Relaxed crystal structures

Ba4GaON3 (Pbca), relaxed in r2SCAN:
{"group": "Pbca", "cell": {"a": 7.876, "b": 24.719, "c": 7.865}, "sites": [["Ba", "8c", 0.0172, 0.0609, 0.1464], ["Ba", "8c", 0.0515, 0.7347, 0.7364], ["Ba", "8c", 0.1408, 0.5625, 0.8359], ["Ba", "8c", 0.1906, 0.149, 0.4661], ["Ga", "8c", 0.2025, 0.1712, 0.0154], ["O", "8c", 0.2613, 0.0266, 0.5219], ["N", "8c", 0.0714, 0.1275, 0.8609], ["N", "8c", 0.1415, 0.6316, 0.1508], ["N", "8c", 0.1874, 0.2471, 0.0094]]}

Ba6Ga2O9 (I4/m), relaxed in r2SCAN:
{"group": "I4/m", "cell": {"a": 7.253, "c": 11.642}, "sites": [["Ba", "4e", 0, 0, 0.2431], ["Ba", "8h", 0.1655, 0.6811, 0], ["Ga", "4d", 0, 0.5, 0.25], ["O", "16i", 0.108, 0.6691, 0.6491], ["O", "2a", 0, 0, 0]]}

Ba2O(O2) (I41/amd), relaxed in HSEsol:
{"group": "I4_1/amd", "origin": 2, "cell": {"a": 5.355, "c": 12.378}, "sites": [["Ba", "8e", 0, 0.25, 0.1101], ["O", "4a", 0, 0.75, 0.125], ["O", "8e", 0, 0.25, 0.3171]]}

Ba3O2(O2) (Cmcm), relaxed in r2SCAN:
{"group": "Cmcm", "cell": {"a": 5.436, "b": 18.447, "c": 5.421}, "sites": [["Ba", "4c", 0, 0.7371, 0.25], ["Ba", "4c", 0, 0.0944, 0.25], ["Ba", "4c", 0, 0.4228, 0.25], ["O", "4c", 0, 0.243, 0.25], ["O", "4c", 0, 0.5803, 0.25], ["O", "4c", 0, 0.8744, 0.25], ["O", "4c", 0, 0.9537, 0.25]]}
